Relaxed structures from a DFT study of N on O's site next to Sr on Hf's site in HfO2 (P21/c); at a 3-fold site of O

They can include metastable forms, forms that only their symmetry keeps from distorting, and reference structures, such as a clean host or a free molecule. Many lattices were held, and may come from another functional. Learned potentials proposed many of the starting structures, and made any amorphous part.

A supercell with the defect (47 Hf, 1 N, 95 O and 1 Sr atoms, charge +2, net moment 1 μB), relaxed in r2SCAN:
144
Lattice="-4.2489 10.3633 -5.2169 4.2489 10.3633 5.2169 11.0918 -5.1816 -5.2374" pbc="T T T"
Hf 7.779 5.413 -8.984
O 6.171 6.505 -7.937
O 6.652 3.856 -7.742
O 6.664 9.021 -7.726
O 8.462 0.921 -7.072
O 3.375 6.024 -7.03
O 8.459 5.994 -7.007
O 8.454 11.201 -7.02
Hf 5.118 4.971 -6.76
Hf 5.095 10.141 -6.756
Hf 7.291 2.408 -6.331
Hf 2.233 7.476 -6.284
Hf 7.304 7.537 -6.347
O 9.046 8.588 -6.093
O 8.989 -1.719 -6.038
O 9.02 3.458 -6.015
O 3.903 8.626 -6.022
O -1.392 8.931 -5.98
O 3.867 3.52 -5.932
O 10.831 1.314 -5.355
O 10.798 11.577 -5.359
O 10.812 -3.972 -5.287
O 5.731 1.281 -5.335
O 0.592 6.441 -5.322
O 5.733 6.441 -5.334
O 10.844 6.429 -5.31
O 0.593 11.603 -5.315
O 5.692 11.633 -5.343
O 6.222 3.934 -5.131
O 1.071 9.055 -5.141
O 6.225 9.119 -5.137
O 8.055 1.739 -4.426
O 2.969 6.829 -4.374
O 8.041 6.931 -4.425
O 2.865 12.144 -4.398
O 8.014 12.093 -4.438
Hf 9.801 -2.406 -4.171
Hf 4.679 8.004 -4.172
O -2.099 12.188 -4.193
Hf 4.655 2.801 -4.146
Hf 9.791 2.805 -4.147
Hf -0.444 7.95 -4.052
Hf 9.769 7.991 -4.146
Hf 4.646 13.171 -4.136
Hf 9.727 13.182 -4.136
Hf -0.389 13.085 -3.921
Hf 6.95 0.213 -3.754
Hf 11.957 0.227 -3.712
Hf 1.719 5.347 -3.67
Hf 6.925 5.394 -3.742
Hf 11.981 5.396 -3.695
Hf 1.779 10.557 -3.669
Hf 6.866 10.59 -3.718
Hf 11.959 10.574 -3.721
Hf 6.869 15.762 -3.713
O 3.485 9.501 -3.453
O 8.616 -0.86 -3.43
O 8.613 4.328 -3.436
O -1.625 9.433 -3.364
O 8.585 9.51 -3.443
O 8.552 14.645 -3.389
O 3.424 14.679 -3.424
O 3.332 4.067 -3.119
O 5.307 1.323 -2.718
O 10.397 1.336 -2.724
O 5.305 6.519 -2.74
O 10.405 6.525 -2.72
O 0.225 6.561 -2.699
O 5.292 11.694 -2.741
O 10.39 11.712 -2.738
O 5.304 16.868 -2.715
O 5.81 3.863 -2.552
O 0.493 4.009 -2.647
O 0.236 11.665 -2.627
O 5.916 -1.401 -2.533
O 10.903 3.853 -2.513
O 0.706 9.036 -2.495
O 5.796 9.017 -2.525
O 10.884 9.041 -2.519
O 0.713 14.213 -2.48
O 5.753 14.201 -2.511
O 2.517 16.518 -1.856
O 7.565 0.844 -1.788
O 7.602 6.052 -1.823
O 12.734 6.062 -1.821
O 2.528 11.224 -1.805
O 7.613 11.259 -1.814
O 2.46 5.892 -1.672
Hf 4.544 -0.239 -1.605
O 2.563 0.578 -1.612
Hf 4.345 5.142 -1.615
Hf 9.344 10.178 -1.551
Hf -0.964 4.978 -1.51
Hf 9.342 4.977 -1.537
Hf -0.906 10.13 -1.482
Hf 4.238 10.149 -1.548
Hf -0.937 15.304 -1.541
Hf 4.211 15.333 -1.537
Sr 1.537 2.665 -1.151
Hf 6.444 2.396 -1.091
Hf 11.549 2.381 -1.101
Hf 1.324 7.561 -1.06
Hf 6.494 7.591 -1.092
Hf 11.546 7.563 -1.105
Hf 6.428 12.745 -1.088
Hf 1.167 17.853 -1.088
Hf 1.344 12.729 -1.025
O 8.109 3.495 -0.805
O 13.255 3.476 -0.837
O 3.085 8.593 -0.845
O 8.167 8.675 -0.8
O 3.042 13.849 -0.792
N 2.215 -0.198 -0.574
O 4.891 11.616 -0.153
O 9.969 6.442 -0.124
O 4.921 6.472 -0.102
O 5.008 3.883 -0.043
O 10.444 3.93 0.093
O 0.122 4.054 0.148
O 0.267 9.108 0.109
O 5.366 9.112 0.088
O 10.479 9.128 0.084
O 0.228 14.28 0.1
O 5.38 14.288 0.089
O 0.188 19.379 0.126
O 2.092 17.256 0.729
O 2.041 6.947 0.84
O 7.208 6.909 0.788
O 12.273 6.909 0.8
O 2.077 12.072 0.811
O 7.19 12.029 0.867
Hf 3.755 8.003 1.085
Hf 8.941 7.975 1.062
Hf 3.783 13.174 1.098
Hf 6.002 5.445 1.531
Hf 5.974 10.513 1.451
O 2.656 4.354 1.698
O 2.626 9.516 1.787
O 2.491 14.628 1.811
O 7.789 9.466 1.866
O 4.494 11.629 2.407
O 4.401 6.502 2.497
O 4.941 9.001 2.713
Hf 3.375 10.199 3.711

A supercell with the defect (31 Hf, 1 N, 63 O and 1 Sr atoms, charge +2, net moment 1 μB), relaxed in r2SCAN:
96
Lattice="1.7293 0 -10.4475 9.3624 0 5.2101 -5.1136 -10.3633 0.0068" pbc="T T T"
O -1.25 -8.524 -9.434
Hf -2.446 -10.117 -8.964
O -0.726 -6.015 -8.706
O 4.352 -0.921 -8.586
O 1.023 -3.833 -7.939
O 1.111 -9.065 -7.844
O 1.557 -6.512 -7.698
O 1.537 -1.315 -7.727
O 3.359 -4.232 -7.112
O -1.74 -9.499 -6.993
Hf 5.022 -5.366 -6.75
Hf -0.017 -5.384 -6.744
Hf 5.072 -0.226 -6.718
Hf 2.229 -7.986 -6.263
Hf 2.169 -2.775 -6.326
Hf 7.324 -2.799 -6.296
O -1.227 -6.869 -5.965
O 3.891 -6.873 -6.022
O 3.88 -1.691 -5.992
O 5.714 -3.862 -5.364
O 0.613 -9.092 -5.291
O 5.703 -9.145 -5.281
O 0.627 -3.919 -5.329
O 1.107 -6.429 -5.121
O 6.12 -6.292 -5.091
O 1.099 -1.252 -5.134
O 6.242 -1.238 -5.139
O 2.959 -3.477 -4.464
O 2.946 -8.608 -4.398
O 8.014 -3.406 -4.393
O -2.182 -8.699 -4.348
Hf -0.46 -7.568 -4.152
Hf 4.73 -7.565 -4.157
Hf -0.478 -2.37 -4.16
Hf 4.676 -2.398 -4.167
Hf 9.749 -2.349 -4.131
Hf -3.385 -10.216 -3.767
Hf 1.806 -10.128 -3.744
Hf 1.821 -4.977 -3.731
Hf 6.871 -4.952 -3.707
O 8.617 -0.815 -3.462
O 3.487 -6.061 -3.405
O 3.532 -0.9 -3.343
O -1.808 -6.308 -3.148
O 0.178 -9.03 -2.699
O 5.317 -9.024 -2.712
O 0.161 -3.869 -2.721
O 5.303 -3.853 -2.709
O 0.688 -6.498 -2.549
O 5.807 -6.522 -2.499
O 0.707 -1.378 -2.516
O 5.922 -1.39 -2.54
O 2.446 -9.511 -1.79
O 7.617 -4.357 -1.79
O 2.526 -4.22 -1.838
O -2.552 -9.778 -1.604
Hf -0.816 -5.275 -1.63
Hf 4.546 -0.243 -1.601
Hf 9.337 -0.192 -1.563
Hf 4.227 -5.405 -1.542
Sr -3.578 -7.688 -1.17
Hf 1.31 -7.97 -1.078
Hf 6.429 -8.003 -1.1
Hf 6.474 -2.88 -1.075
Hf 1.236 -2.848 -1.082
O 2.979 -6.858 -0.793
O 8.164 -1.746 -0.823
O 2.875 -1.417 -0.746
N 2.217 -0.176 -0.57
O -0.274 -9.147 -0.08
O 4.859 -9.105 -0.15
O -0.164 -6.521 -0.065
O -0.231 -3.945 -0.107
O 4.844 -3.925 -0.102
O 5.348 -6.455 0.077
O 0.209 -1.331 0.13
O 5.337 -1.319 0.072
O 2.105 -3.456 0.746
O 2.002 -8.615 0.808
O 7.206 -3.54 0.846
Hf 3.753 -7.567 1.082
Hf 3.821 -2.399 1.172
Hf -1.268 -7.653 1.31
Hf 5.938 -5.022 1.525
Hf 0.866 -4.929 1.534
Hf 0.927 -10.181 1.564
O 2.432 -6.112 1.777
O 7.742 -0.871 1.773
O 4.482 -9.112 2.401
O 4.697 -6.362 2.546
O 4.467 -3.805 2.51
O 4.953 -1.331 2.719
O 1.679 -9.498 3.428
O 6.674 -4.507 3.541
Hf 8.526 -0.17 3.711
O 7.333 -1.764 4.359

A supercell with the defect (31 Hf, 1 N, 63 O and 1 Sr atoms, charge +2, net moment 1 μB), relaxed in HSE06:
96
Lattice="1.7293 0 -10.4475 9.3624 0 5.2101 -5.1136 -10.3633 0.0068" pbc="T T T"
O -1.241 -8.53 -9.449
Hf -2.439 -10.114 -8.969
O -0.738 -6.028 -8.683
O 4.347 -0.93 -8.576
O 1.12 -9.06 -7.852
O 1.037 -3.833 -7.945
O 1.549 -6.507 -7.698
O 1.525 -1.314 -7.719
O 3.376 -4.208 -7.132
O -1.731 -9.485 -7.008
Hf -0.02 -5.383 -6.744
Hf 5.02 -5.363 -6.748
Hf 5.068 -0.223 -6.72
Hf 2.234 -7.982 -6.266
Hf 2.173 -2.772 -6.325
Hf 7.328 -2.796 -6.296
O -1.234 -6.857 -5.951
O 3.881 -6.853 -6.005
O 3.871 -1.673 -5.977
O 5.724 -3.857 -5.37
O 0.624 -9.087 -5.297
O 5.701 -9.149 -5.28
O 0.639 -3.915 -5.337
O 1.099 -6.428 -5.12
O 6.112 -6.289 -5.082
O 1.093 -1.252 -5.126
O 6.231 -1.236 -5.135
O 2.973 -3.495 -4.484
O -2.174 -8.71 -4.359
O 2.955 -8.622 -4.418
O 8.026 -3.425 -4.411
Hf -0.464 -7.568 -4.155
Hf 4.723 -7.563 -4.153
Hf 4.672 -2.396 -4.17
Hf 9.745 -2.346 -4.13
Hf -3.382 -10.217 -3.767
Hf 1.812 -10.127 -3.746
Hf 1.827 -4.978 -3.734
Hf 6.873 -4.95 -3.703
O 3.477 -6.074 -3.388
O 8.607 -0.829 -3.447
O 3.527 -0.912 -3.329
O -1.808 -6.31 -3.147
O 0.186 -9.036 -2.704
O 5.328 -9.024 -2.716
O 0.171 -3.873 -2.728
O 5.313 -3.853 -2.713
O 0.683 -6.499 -2.552
O 5.796 -6.52 -2.491
O 0.696 -1.378 -2.511
O 5.918 -1.387 -2.537
O 2.533 -4.208 -1.855
O 2.46 -9.491 -1.81
O 7.628 -4.338 -1.804
O -2.544 -9.777 -1.589
Hf -0.814 -5.276 -1.641
Hf 4.549 -0.241 -1.605
Hf 9.336 -0.189 -1.564
Hf 4.222 -5.404 -1.54
Hf 1.314 -7.973 -1.079
Hf 6.432 -8.003 -1.1
Hf 1.238 -2.852 -1.085
Hf 6.478 -2.88 -1.074
O 2.964 -6.838 -0.773
O 8.156 -1.729 -0.807
O 2.855 -1.388 -0.738
N 2.206 -0.182 -0.579
O 4.871 -9.105 -0.155
O -0.247 -9.155 -0.084
O -0.195 -6.534 -0.08
O -0.212 -3.953 -0.117
O 4.857 -3.927 -0.106
O 5.336 -6.458 0.083
O 0.202 -1.338 0.136
O 5.321 -1.325 0.071
O 2.12 -3.462 0.728
O 2.019 -8.628 0.791
O 7.216 -3.55 0.826
Hf 8.879 -2.369 1.048
Hf 3.75 -7.561 1.081
Hf 3.823 -2.397 1.176
Hf -1.274 -7.65 1.311
Hf 5.943 -5.021 1.525
Hf 0.879 -4.918 1.54
Hf 0.933 -10.177 1.564
O 2.423 -6.122 1.799
O 7.73 -0.888 1.789
O 4.488 -9.116 2.391
O 4.478 -3.799 2.503
O 4.693 -6.353 2.551
O 4.945 -1.325 2.723
O 1.691 -9.478 3.408
O 6.692 -4.479 3.512
Hf 8.521 -0.172 3.711
Sr 5.749 -7.708 4.045
O 7.321 -1.744 4.38

A supercell with the defect (31 Hf, 1 N, 63 O and 1 Sr atoms, charge +2, net moment 1 μB), relaxed in PBEsol:
96
Lattice="1.7293 0 -10.4475 9.3624 0 5.2101 -5.1136 -10.3633 0.0068" pbc="T T T"
O -1.245 -8.518 -9.441
Hf 0.388 -2.346 -9.341
Hf -2.438 -10.113 -8.973
O -0.727 -6.016 -8.698
O 4.351 -0.926 -8.584
O 1.024 -3.833 -7.938
O 1.111 -9.064 -7.844
O 1.561 -6.512 -7.695
O 1.538 -1.317 -7.732
O 3.363 -4.229 -7.115
O -1.735 -9.498 -7.002
Hf -0.014 -5.39 -6.743
Hf 5.022 -5.37 -6.75
Hf 5.075 -0.232 -6.717
Hf 2.227 -7.992 -6.263
Hf 2.166 -2.78 -6.328
Hf 7.323 -2.804 -6.296
O -1.229 -6.869 -5.965
O 3.889 -6.874 -6.019
O 3.876 -1.689 -5.989
O 5.715 -3.864 -5.36
O 0.614 -9.094 -5.29
O 5.704 -9.144 -5.285
O 0.629 -3.92 -5.328
O 1.105 -6.429 -5.121
O 6.119 -6.293 -5.092
O 1.097 -1.251 -5.141
O 6.24 -1.239 -5.137
O 2.96 -3.476 -4.465
O -2.179 -8.701 -4.354
O 2.948 -8.61 -4.398
O 8.019 -3.412 -4.396
Hf -0.459 -7.564 -4.153
Hf 4.73 -7.562 -4.153
Hf -0.478 -2.366 -4.162
Hf 4.677 -2.392 -4.164
Hf -3.39 -10.214 -3.771
Hf 1.801 -10.124 -3.742
Hf 1.82 -4.972 -3.731
Hf 6.869 -4.949 -3.706
O 8.611 -0.818 -3.459
O 3.484 -6.062 -3.404
O 3.526 -0.897 -3.337
O -1.809 -6.305 -3.154
O 0.177 -9.03 -2.699
O 5.32 -9.027 -2.714
O 0.162 -3.87 -2.722
O 5.304 -3.853 -2.706
O 0.685 -6.503 -2.551
O 5.805 -6.524 -2.501
O 0.707 -1.38 -2.521
O 5.919 -1.392 -2.54
O 2.448 -9.512 -1.792
O 7.619 -4.357 -1.791
O 2.526 -4.224 -1.837
O -2.562 -9.781 -1.592
Hf -0.813 -5.279 -1.633
Hf 4.543 -0.242 -1.598
Hf 9.34 -0.197 -1.567
Hf 4.23 -5.41 -1.541
Hf 1.31 -7.975 -1.078
Hf 6.43 -8.01 -1.103
Hf 1.233 -2.853 -1.084
Hf 6.471 -2.884 -1.074
O 2.978 -6.859 -0.793
O 8.161 -1.743 -0.822
O 2.869 -1.418 -0.739
N 2.219 -0.178 -0.554
O 4.86 -9.106 -0.151
O -0.271 -9.144 -0.078
O -0.156 -6.516 -0.064
O -0.234 -3.945 -0.107
O 4.844 -3.926 -0.1
O 5.347 -6.455 0.075
O 0.21 -1.331 0.125
O 5.333 -1.318 0.075
O 2.107 -3.458 0.744
O 2.005 -8.615 0.807
O 7.207 -3.538 0.842
Hf 3.756 -7.562 1.08
Hf 3.825 -2.398 1.173
Hf -1.261 -7.646 1.309
Hf 5.939 -5.018 1.524
Hf 0.867 -4.925 1.533
Hf 0.924 -10.176 1.563
O 2.432 -6.115 1.783
O 7.739 -0.872 1.777
O 4.481 -9.112 2.398
O 4.7 -6.363 2.546
O 4.469 -3.807 2.515
O 4.952 -1.331 2.721
O 1.681 -9.499 3.427
O 6.679 -4.5 3.531
Hf 8.528 -0.177 3.71
Sr 5.752 -7.706 4.045
O 7.33 -1.76 4.365

A supercell with the defect (31 Hf, 1 N, 63 O and 1 Sr atoms, charge +2, net moment 1 μB), relaxed in RPBE:
96
Lattice="1.7293 0 -10.4475 9.3624 0 5.2101 -5.1136 -10.3633 0.0068" pbc="T T T"
O -1.28 -8.493 -9.406
Hf 0.387 -2.351 -9.341
Hf -2.449 -10.117 -8.962
O -0.702 -5.985 -8.743
O 4.361 -0.911 -8.594
O 1.005 -3.828 -7.931
O 1.097 -9.069 -7.835
O 1.573 -6.52 -7.703
O 1.549 -1.318 -7.736
O 3.336 -4.267 -7.083
O -1.758 -9.528 -6.967
Hf 5.028 -5.372 -6.752
Hf -0.01 -5.384 -6.748
Hf 5.076 -0.233 -6.715
Hf 2.227 -7.992 -6.26
Hf 2.164 -2.778 -6.326
Hf 7.328 -2.806 -6.294
O 3.912 -6.909 -6.056
O -1.211 -6.891 -5.994
O 3.895 -1.72 -6.014
O 5.7 -3.874 -5.354
O 0.6 -9.099 -5.284
O 5.706 -9.138 -5.287
O 0.612 -3.926 -5.319
O 1.119 -6.426 -5.127
O 6.142 -6.301 -5.107
O 1.108 -1.246 -5.146
O 6.258 -1.239 -5.146
O 2.926 -8.574 -4.361
O 2.934 -3.442 -4.43
O 7.988 -3.368 -4.356
O -2.192 -8.68 -4.336
Hf -0.457 -7.563 -4.155
Hf 4.741 -7.568 -4.164
Hf -0.473 -2.369 -4.159
Hf 4.679 -2.399 -4.164
Hf -3.386 -10.211 -3.769
Hf 1.802 -10.126 -3.743
Hf 1.818 -4.975 -3.727
Hf 6.87 -4.958 -3.712
O 8.638 -0.78 -3.497
O 3.507 -6.033 -3.438
O 3.543 -0.877 -3.359
O -1.811 -6.308 -3.153
O 0.166 -9.015 -2.697
O 5.302 -9.024 -2.707
O 0.142 -3.865 -2.713
O 5.291 -3.85 -2.7
O 0.694 -6.495 -2.549
O 5.823 -6.526 -2.512
O 0.724 -1.382 -2.527
O 5.936 -1.398 -2.549
O 7.595 -4.395 -1.761
O 2.515 -4.238 -1.811
O 2.413 -9.552 -1.749
O -2.552 -9.765 -1.598
Hf -0.828 -5.276 -1.62
Hf 4.555 -0.241 -1.603
Hf 9.335 -0.194 -1.564
Hf 4.232 -5.408 -1.545
Sr -3.53 -7.658 -1.173
Hf 1.304 -7.964 -1.075
Hf 6.429 -8.006 -1.103
Hf 6.472 -2.886 -1.074
Hf 1.229 -2.848 -1.079
O 8.185 -1.781 -0.855
O 3 -6.892 -0.828
O 2.888 -1.428 -0.76
N 2.233 -0.169 -0.557
O -0.303 -9.142 -0.073
O 4.841 -9.105 -0.143
O -0.15 -6.519 -0.065
O -0.251 -3.945 -0.095
O 4.826 -3.925 -0.098
O 5.362 -6.451 0.07
O 0.215 -1.322 0.125
O 5.356 -1.317 0.072
O 1.969 -8.578 0.844
O 2.088 -3.44 0.771
O 7.191 -3.522 0.883
Hf 3.756 -7.577 1.082
Hf 3.823 -2.401 1.171
Hf -1.268 -7.657 1.31
Hf 5.933 -5.027 1.526
Hf 0.858 -4.938 1.531
Hf 0.922 -10.185 1.562
O 2.453 -6.086 1.738
O 7.768 -0.83 1.733
O 4.484 -9.103 2.418
O 4.704 -6.384 2.545
O 4.456 -3.814 2.52
O 4.968 -1.342 2.714
O 1.658 -9.539 3.465
O 6.635 -4.571 3.6
Hf 8.536 -0.165 3.709
O 7.364 -1.813 4.313
